Relaxed structures: Pm-3n V3Si(100) on I4/mmm ZrAl3(001)

4 cells of V3Si(100) on 5 of ZrAl3(001), with [001] along [2-10]; the film is strained by −4.5% and −4.5% in the plane and +3.3% along its normal. The learned potential PET-MAD placed the film on the substrate, for up to three pairs of terminations. DFT then relaxed up to 6 Å on each side of the interface, with the rest of the substrate held and the rest of the film rigid, and the same atoms of each slab alone.

The interface (60 Al, 20 Si, 60 V and 20 Zr atoms), relaxed in r2SCAN+rVV10:
160
Lattice="3.994 7.988 0 -7.988 3.994 0 0 0 40.32" pbc="T T F"
Al -2 1.998 6.657
Al -5.994 5.992 6.657
Al -2 5.992 6.657
Al 1.994 5.992 6.657
Al -2 9.986 6.657
Zr -3.996 3.992 6.83
Zr -0.002 3.992 6.83
Zr -3.996 7.986 6.83
Zr -0.002 7.986 6.83
Zr 3.993 7.986 6.83
Al -3.994 1.996 8.784
Al 0 1.996 8.784
Al -5.99 3.995 8.784
Al -1.996 3.995 8.784
Al -3.994 5.99 8.784
Al 0 5.99 8.784
Al -5.99 7.989 8.784
Al -1.996 7.989 8.784
Al 1.998 7.989 8.784
Al -3.994 9.984 8.784
Zr -7.984 3.992 10.801
Zr -3.99 3.992 10.801
Zr 0.004 3.992 10.801
Zr -3.99 7.986 10.801
Zr 0.004 7.986 10.801
Al -1.994 1.995 10.97
Al -5.988 5.989 10.97
Al -1.994 5.989 10.97
Al 2 5.989 10.97
Al -1.994 9.983 10.97
Al -3.994 1.997 13.06
Al 0 1.997 13.06
Al -5.991 3.994 13.06
Al -1.997 3.994 13.06
Al 1.997 3.994 13.06
Al -3.994 5.991 13.06
Al 0 5.991 13.06
Al -1.997 7.988 13.06
Al 1.997 7.988 13.06
Al -3.994 9.985 13.06
Al 0 0 15.201
Al -3.994 3.994 15.201
Al 0 3.994 15.201
Al -3.994 7.988 15.201
Al 0 7.988 15.201
Zr -1.997 1.997 15.313
Zr -5.991 5.991 15.313
Zr -1.997 5.991 15.313
Zr 1.997 5.991 15.313
Zr -1.997 9.985 15.313
Al -0.022 1.976 17.34
Al -6.001 3.974 17.325
Al -1.98 3.994 17.334
Al 1.997 4 17.34
Al -3.97 6.022 17.33
Al -0.044 6.021 17.382
Al -1.987 8.021 17.412
Al 1.984 7.972 17.384
Al -3.974 9.984 17.362
Al 0.017 9.956 17.376
Al -3.924 3.978 19.136
Al -0.064 4.029 19.279
Zr -5.991 5.976 19.327
Al 3.94 7.929 19.325
Zr 1.971 5.898 19.45
Al -3.95 8.058 19.361
Al -0.009 7.982 19.512
Zr -1.917 1.973 19.553
Zr -2.102 6.007 19.586
Zr -1.954 10.144 19.61
Al 0.475 3.043 21.631
Al -4.427 4.579 21.607
Al 2.003 7.544 21.638
Al -4.919 7.188 21.749
Al -2.005 8.281 21.658
Al -4.025 9.88 21.736
Al -1.905 3.96 21.765
Al -7.031 4.503 21.753
Al -0.321 6.247 21.757
Al 0.353 9.639 21.776
V -1.207 1.489 22.909
V 1.579 5.051 22.866
V -2.794 6.281 22.886
V -1.605 10.658 22.914
V -3.085 4.32 24.231
V -5.037 5.238 24.205
V 1.038 7.409 24.196
V -1.073 8.267 24.206
V 0.998 2.431 24.251
V -0.942 3.361 24.31
Si -0.878 5.796 24.345
V 2.948 6.404 24.296
Si -4.903 7.75 24.337
V -2.994 9.265 24.301
Si -3.153 1.892 24.371
Si -7.123 3.924 24.361
V -1.082 0.922 25.386
V -5.121 2.835 25.394
V 1.085 4.844 25.375
V -2.951 6.759 25.37
Si -4.035 4.818 26.633
V -2.523 2.82 26.673
Si 0.005 2.863 26.665
V -6.548 4.809 26.668
V -1.507 4.866 26.666
V -0.521 6.781 26.66
V -5.466 6.868 26.66
Si 1.977 6.868 26.655
V -4.531 8.804 26.665
Si -2.019 8.798 26.659
V 0.481 8.883 26.666
V -3.502 10.854 26.674
V -1.013 0.871 27.856
V -5.031 2.822 27.855
V 0.999 4.862 27.855
V -3.022 6.805 27.852
Si -3.014 1.844 29.077
V 0.951 2.357 29.077
V -0.989 3.327 29.078
Si -7.008 3.841 29.077
V -3.043 4.354 29.077
V -4.983 5.324 29.078
Si -1.017 5.838 29.077
V 2.948 6.351 29.077
V 1.008 7.321 29.078
Si -5.011 7.835 29.077
V -1.046 8.348 29.077
V -2.986 9.318 29.078
V -1.017 0.843 30.281
V -5.011 2.84 30.281
V 0.98 4.837 30.281
V -3.014 6.834 30.281
Si -0.02 2.84 31.432
Si -4.014 4.837 31.432
Si 1.977 6.834 31.432
Si -2.017 8.831 31.432
V -2.524 2.825 31.46
V -6.518 4.822 31.46
V -1.51 4.855 31.455
V -0.527 6.819 31.46
V -5.504 6.852 31.455
V -4.521 8.816 31.46
V 0.487 8.849 31.455
V -3.507 10.846 31.455
V -1.019 0.844 32.724
V -5.013 2.841 32.724
V 0.978 4.838 32.724
V -3.016 6.835 32.724
Si -3.018 1.843 33.797
V 0.868 2.394 33.775
V -0.909 3.283 33.774
Si -7.012 3.84 33.797
V -3.126 4.391 33.775
V -4.903 5.28 33.774
Si -1.021 5.837 33.797
V 2.865 6.388 33.775
V 1.088 7.277 33.774
Si -5.015 7.834 33.797
V -1.129 8.385 33.775
V -2.906 9.274 33.774

The strained slab of Pm-3n V3Si(100) alone (20 Si and 60 V atoms), relaxed in r2SCAN+rVV10:
80
Lattice="3.994 7.988 0 -7.988 3.994 0 0 0 24" pbc="T T F"
V -1.009 0.848 6.605
V -5.019 2.813 6.605
V 0.974 4.813 6.605
V -3.004 6.842 6.605
Si -3.013 1.832 7.774
V 0.93 2.357 7.805
V -0.963 3.304 7.801
Si -7.007 3.829 7.774
V -3.072 4.358 7.802
V -4.95 5.297 7.799
Si -1.016 5.826 7.774
V 2.919 6.355 7.803
V 1.041 7.294 7.8
Si -5.01 7.823 7.774
V -1.067 8.348 7.805
V -2.961 9.295 7.802
V -1.017 0.833 8.89
V -5.01 2.832 8.89
V 0.981 4.828 8.89
V -3.014 6.824 8.89
V -2.535 2.787 10.165
Si -0.017 2.83 10.189
V -6.529 4.784 10.165
Si -4.011 4.827 10.191
V -1.493 4.871 10.165
V -0.538 6.781 10.165
Si 1.98 6.824 10.191
V -5.487 6.868 10.165
V -4.532 8.778 10.165
Si -2.014 8.821 10.189
V 0.504 8.865 10.165
V -3.49 10.862 10.165
V -1.016 0.834 11.38
V -5.01 2.83 11.38
V 0.981 4.827 11.38
V -3.013 6.824 11.38
Si -3.012 1.833 12.596
V 0.953 2.346 12.597
V -0.987 3.316 12.597
Si -7.006 3.83 12.596
V -3.041 4.343 12.597
V -4.981 5.313 12.597
Si -1.015 5.827 12.596
V 2.95 6.34 12.597
V 1.01 7.31 12.597
Si -5.009 7.824 12.596
V -1.044 8.337 12.597
V -2.984 9.307 12.597
V -1.015 0.832 13.8
V -5.009 2.829 13.8
V 0.982 4.826 13.8
V -3.012 6.823 13.8
V -2.522 2.814 14.98
Si -0.018 2.829 14.952
V -6.516 4.811 14.98
Si -4.012 4.826 14.952
V -1.508 4.844 14.975
V -5.502 6.841 14.975
V -0.525 6.808 14.98
Si 1.979 6.823 14.952
V -4.519 8.805 14.98
Si -2.015 8.82 14.952
V 0.489 8.838 14.975
V -3.505 10.835 14.975
V -1.017 0.833 16.244
V -5.011 2.83 16.244
V 0.98 4.827 16.244
V -3.014 6.824 16.244
Si -3.015 1.832 17.317
V 0.87 2.384 17.294
V -0.907 3.272 17.293
Si -7.01 3.829 17.317
V -3.124 4.38 17.294
V -4.901 5.269 17.293
Si -1.019 5.826 17.317
V 2.867 6.377 17.294
V 1.09 7.266 17.293
Si -5.013 7.823 17.317
V -1.127 8.374 17.294
V -2.904 9.263 17.293

The interface (60 Al, 20 Si, 60 V and 20 Zr atoms), relaxed in r2SCAN+rVV10:
160
Lattice="3.994 7.988 0 -7.988 3.994 0 0 0 40.96" pbc="T T F"
Al -0.006 1.996 6.555
Al -5.994 3.993 6.556
Al -2 3.993 6.556
Al 1.994 3.993 6.556
Al -4 5.99 6.555
Al -0.006 5.99 6.555
Al -2 7.987 6.556
Al 1.994 7.987 6.556
Al -4 9.984 6.555
Al -0.006 9.984 6.555
Al -3.999 3.994 8.66
Al -0.005 3.994 8.66
Al -3.999 7.988 8.66
Al -0.005 7.988 8.66
Al 3.989 7.988 8.66
Zr -2.001 1.996 8.755
Zr -5.995 5.99 8.755
Zr -2.001 5.99 8.755
Zr 1.993 5.99 8.755
Zr -2.001 9.984 8.755
Al -0.003 1.997 10.79
Al -5.995 3.994 10.789
Al -2.001 3.994 10.789
Al 1.994 3.994 10.789
Al -3.998 5.99 10.79
Al -0.003 5.991 10.79
Al -2.001 7.988 10.789
Al 1.994 7.988 10.789
Al -3.998 9.985 10.79
Al -0.004 9.985 10.79
Zr -1.997 1.997 12.808
Zr -5.991 5.991 12.808
Zr -1.997 5.991 12.808
Zr 1.997 5.991 12.808
Zr -1.997 9.985 12.808
Al 0 0 12.92
Al -3.994 3.994 12.92
Al 0 3.994 12.92
Al -3.994 7.988 12.92
Al 0 7.988 12.92
Al -3.994 1.997 15.061
Al 0 1.997 15.061
Al -5.991 3.994 15.061
Al -1.997 3.994 15.061
Al 1.997 3.994 15.061
Al -3.994 5.991 15.061
Al 0 5.991 15.061
Al -1.997 7.988 15.061
Al 1.997 7.988 15.061
Al -3.994 9.985 15.061
Al -1.992 1.994 17.197
Al -5.982 5.986 17.192
Al -1.997 5.991 17.154
Al 1.989 5.997 17.191
Al -2.001 9.988 17.198
Zr 0 0 17.282
Zr -3.978 3.998 17.309
Zr 0.009 3.996 17.341
Zr -4.002 7.986 17.341
Zr -0.015 7.985 17.309
Al -3.993 1.997 19.295
Al -5.998 4.012 19.35
Al 1.998 3.995 19.35
Al 2.006 7.971 19.35
Al 0.02 1.923 19.356
Al -1.979 4.01 19.362
Al -3.962 5.974 19.373
Al -0.03 6.008 19.373
Al -2.013 7.972 19.362
Al -4.013 10.06 19.356
Al -1.972 1.932 21.202
Al -2.02 10.051 21.201
Zr -3.909 3.91 21.387
Zr 0.071 3.905 21.374
Al -5.861 5.896 21.408
Al 1.87 6.088 21.408
Zr -4.063 8.079 21.375
Zr -0.083 8.073 21.386
Zr -7.986 3.995 21.769
Al -1.995 5.992 22.308
V -1.584 2.017 23.754
Si 0.906 2.034 23.754
V -5.572 4.026 23.765
V 0.468 5.914 23.759
V -4.455 6.074 23.759
V 1.584 7.963 23.765
Si -4.894 9.954 23.754
V -2.403 9.972 23.753
V -0.613 4.04 23.991
Si -3.057 4.066 23.982
V -3.374 7.948 23.99
Si -0.93 7.923 23.983
V -3.991 2.001 24.82
V -5.987 7.991 24.754
V -7.985 3.997 24.854
V -1.994 5.994 25.014
Si -1.995 1.003 26.144
Si -5.986 2.997 26.144
V -6.047 5.529 26.14
V 2.06 6.459 26.141
V 0.024 2.477 26.165
V -2.038 3.505 26.223
V -4.003 4.492 26.22
Si 0.027 4.995 26.233
Si -4.015 6.993 26.233
V 0.015 7.495 26.22
V -1.95 8.483 26.223
V -4.012 9.51 26.165
V -7.984 3.997 27.336
V -3.99 2 27.351
V -1.993 5.994 27.399
V -5.987 7.991 27.363
V -1.522 1.949 28.585
Si 0.994 2 28.578
V -5.523 3.96 28.56
Si -3.004 3.995 28.605
V -0.484 4.023 28.588
V -4.487 6.035 28.599
V 0.5 5.954 28.597
V -3.502 7.966 28.587
Si -0.983 7.994 28.605
V 1.537 8.029 28.561
Si -4.981 9.988 28.578
V -2.464 10.04 28.587
V 0.003 0.003 29.807
V -3.991 2 29.807
V 2 3.997 29.807
V -1.994 5.994 29.807
Si -1.993 1.004 30.992
V 0.026 2.49 31.002
Si -5.987 3.001 30.992
V -2.015 3.511 31.001
V -3.968 4.487 31.002
Si 0.004 4.998 30.992
V -6.009 5.508 31.001
V 2.023 6.484 31.002
Si -3.99 6.995 30.992
V -0.018 7.505 31.001
V -1.971 8.481 31.002
V -4.012 9.502 31.001
V -3.99 2.001 32.267
V -7.984 3.998 32.267
V -1.993 5.995 32.267
V -5.987 7.992 32.267
V -1.527 1.936 33.383
Si 1 2.001 33.392
V -5.521 3.933 33.383
Si -2.994 3.998 33.392
V -0.464 4.064 33.371
V 0.47 5.93 33.383
Si 2.997 5.995 33.392
V -4.458 6.061 33.371
V -3.524 7.927 33.383
Si -0.997 7.992 33.392
V 1.533 8.058 33.371
V -2.461 10.055 33.371
V -0.003 0.004 34.531
V -3.997 2.002 34.531
V 1.994 3.998 34.531
V -2 5.995 34.531

The strained slab of Pm-3n V3Si(100) alone (20 Si and 60 V atoms), relaxed in r2SCAN+rVV10:
80
Lattice="3.994 7.988 0 -7.988 3.994 0 0 0 24" pbc="T T F"
Si -2.989 3.997 6.601
Si -6.983 5.994 6.601
Si -0.992 7.991 6.601
Si -4.986 9.988 6.601
V -1.527 1.928 6.673
V -5.521 3.925 6.673
V -0.456 4.07 6.673
V 0.47 5.922 6.673
V -4.45 6.067 6.673
V -3.524 7.919 6.673
V 1.541 8.064 6.673
V -2.453 10.061 6.673
V -3.987 2 7.645
V -7.981 3.997 7.645
V -1.99 5.994 7.645
V -5.984 7.991 7.645
Si -1.99 1.002 9.012
V 0.03 2.488 8.966
Si -5.984 2.999 9.012
V -2.014 3.51 8.965
V -3.964 4.485 8.966
Si 0.007 4.996 9.012
V -6.008 5.507 8.965
V 2.027 6.482 8.966
Si -3.987 6.993 9.012
V -0.017 7.504 8.965
V -1.967 8.479 8.966
V -4.011 9.501 8.965
V -3.987 2 10.174
V -7.981 3.997 10.174
V -1.99 5.994 10.174
V -5.984 7.991 10.174
V -1.51 1.964 11.366
V -5.504 3.96 11.366
Si -2.989 3.998 11.369
V -0.474 4.035 11.367
Si -6.983 5.995 11.369
V -4.468 6.032 11.367
V 0.487 5.957 11.366
V -3.507 7.955 11.366
Si -0.992 7.992 11.369
V 1.523 8.029 11.367
Si -4.986 9.989 11.369
V -2.471 10.026 11.367
V -3.988 2 12.592
V -7.982 3.997 12.592
V -1.991 5.994 12.592
V -5.985 7.991 12.592
Si -1.99 1.004 13.777
V 0.03 2.49 13.787
Si -5.984 3.001 13.777
V -2.012 3.511 13.786
V -3.965 4.487 13.787
Si 0.007 4.998 13.777
V -6.006 5.508 13.786
V 2.026 6.484 13.787
Si -3.987 6.995 13.777
V -0.015 7.505 13.786
V -1.968 8.481 13.787
V -4.009 9.502 13.786
V -3.987 2.001 15.052
V -7.981 3.998 15.052
V -1.99 5.995 15.052
V -5.984 7.992 15.052
V -1.524 1.936 16.169
V -5.518 3.933 16.169
Si -2.991 3.998 16.177
V -0.461 4.064 16.156
V 0.473 5.93 16.169
Si -6.985 5.995 16.177
V -4.455 6.061 16.156
V -3.521 7.927 16.169
Si -0.994 7.992 16.177
V 1.536 8.058 16.156
Si -4.988 9.989 16.177
V -2.458 10.055 16.156
V 0 0.005 17.316
V -3.994 2.002 17.316
V 1.997 3.998 17.316
V -1.997 5.995 17.316

The interface (60 Al, 20 Si, 60 V and 20 Zr atoms), relaxed in r2SCAN+rVV10:
160
Lattice="3.994 7.988 0 -7.988 3.994 0 0 0 40.96" pbc="T T F"
Al -2 1.998 6.638
Al -5.994 5.992 6.638
Al -2 5.992 6.638
Al 1.994 5.992 6.638
Al -2 9.986 6.638
Zr -3.996 3.992 6.81
Zr -0.002 3.992 6.81
Zr -3.996 7.986 6.81
Zr -0.002 7.986 6.81
Zr 3.993 7.986 6.81
Al -3.994 1.996 8.764
Al 0 1.996 8.764
Al -5.99 3.995 8.764
Al -1.996 3.995 8.764
Al -3.994 5.99 8.764
Al 0 5.99 8.764
Al -5.99 7.989 8.764
Al -1.996 7.989 8.764
Al 1.998 7.989 8.764
Al -3.994 9.984 8.764
Zr -7.984 3.992 10.781
Zr -3.99 3.992 10.781
Zr 0.004 3.992 10.781
Zr -3.99 7.986 10.781
Zr 0.004 7.986 10.781
Al -1.994 1.995 10.95
Al -5.988 5.989 10.95
Al -1.994 5.989 10.95
Al 2 5.989 10.95
Al -1.994 9.983 10.95
Al -3.994 1.997 13.04
Al 0 1.997 13.04
Al -5.991 3.994 13.04
Al -1.997 3.994 13.04
Al 1.997 3.994 13.04
Al -3.994 5.991 13.04
Al 0 5.991 13.04
Al -1.997 7.988 13.04
Al 1.997 7.988 13.04
Al -3.994 9.985 13.04
Al 0 0 15.181
Al -3.994 3.994 15.181
Al 0 3.994 15.181
Al -3.994 7.988 15.181
Al 0 7.988 15.181
Zr -1.997 1.997 15.293
Zr -5.991 5.991 15.293
Zr -1.997 5.991 15.293
Zr 1.997 5.991 15.293
Zr -1.997 9.985 15.293
Al -3.988 2.004 17.302
Al 0.031 1.995 17.345
Al -5.993 4.008 17.337
Al -1.998 3.993 17.305
Al -4.026 5.991 17.344
Al -0.007 5.983 17.303
Al -5.991 7.973 17.336
Al -1.998 7.988 17.303
Al 1.997 7.987 17.305
Al -3.995 9.985 17.306
Zr -1.966 1.966 19.324
Zr -2.03 6.02 19.323
Zr 1.968 6.034 19.346
Zr -1.969 9.939 19.342
Al -4.003 3.98 19.393
Al 0.007 4.007 19.39
Al -4.012 7.997 19.407
Al -3.979 11.969 19.414
Al 0 7.987 19.474
Zr -5.992 5.99 19.589
Al -1.994 3.989 21.229
Al -3.985 9.97 21.316
Al -3.883 2.067 21.407
Al -0.129 5.928 21.408
Al -6.131 3.778 21.464
Al -5.865 8.201 21.463
Al 0.05 2.565 22.076
Al -4.047 5.382 22.087
Al 1.954 7.346 22.14
Al -1.94 8.554 22.103
V -2.508 2.968 23.567
V -1.493 5 23.574
V -5.533 6.96 23.733
V -4.485 8.992 23.728
V -3.512 10.957 23.734
Si -4.999 2.968 23.804
V -6.464 4.992 23.753
Si 1 4.999 23.805
V -0.471 7.027 23.819
V 0.459 8.922 23.809
Si -1.005 0.987 23.905
Si -3.005 6.98 23.905
V -0.003 3.003 24.794
V -4 4.963 24.797
V 2.002 6.968 24.838
V -2.012 8.987 24.828
Si -2.002 3.983 26.014
V -0.027 0.495 26.142
V -1.978 1.484 26.145
V -4.03 2.502 26.111
V -5.957 3.47 26.128
V 1.956 4.494 26.128
V 0.028 5.462 26.112
Si -5.996 5.979 26.116
V -2.028 6.481 26.144
V -3.978 7.471 26.143
Si -3.998 9.973 26.115
Si -0.006 7.976 26.169
V -0.022 2.986 27.273
V -3.983 4.979 27.274
V 1.999 6.977 27.307
V -2.009 8.975 27.306
Si -1.001 0.99 28.536
Si -4.995 2.987 28.525
V -2.476 3.042 28.51
V -1.528 4.923 28.507
V -6.471 5.023 28.513
Si 0.991 4.977 28.525
V -5.522 6.935 28.511
Si -3.003 6.975 28.536
V -0.489 7.004 28.521
V 0.479 8.949 28.519
V -4.483 9.013 28.525
V -3.515 10.934 28.523
V -0.006 2.984 29.742
V -4 4.981 29.742
V 1.991 6.978 29.742
V -2.003 8.975 29.742
V -0.027 0.5 30.936
V -1.979 1.476 30.938
V -4.021 2.498 30.936
V -5.973 3.473 30.938
Si -2.002 3.985 30.927
V 1.97 4.494 30.936
V 0.018 5.47 30.938
Si -5.996 5.982 30.927
V -2.024 6.491 30.936
V -3.976 7.467 30.938
Si -0.005 7.979 30.927
Si -3.999 9.976 30.927
V -0.004 2.984 32.202
V -3.998 4.981 32.202
V 1.993 6.978 32.202
V -2.001 8.975 32.202
Si -1.005 0.988 33.327
Si -4.999 2.985 33.327
V -2.47 3.05 33.306
V -1.536 4.917 33.318
V -6.464 5.047 33.306
Si 0.992 4.982 33.327
V -5.529 6.914 33.318
Si -3.002 6.979 33.327
V -0.473 7.044 33.306
V 0.462 8.911 33.318
V -4.467 9.041 33.306
V -3.533 10.908 33.318
V -0.012 2.985 34.466
V -4.006 4.982 34.466
V 1.985 6.979 34.466
V -2.009 8.976 34.466
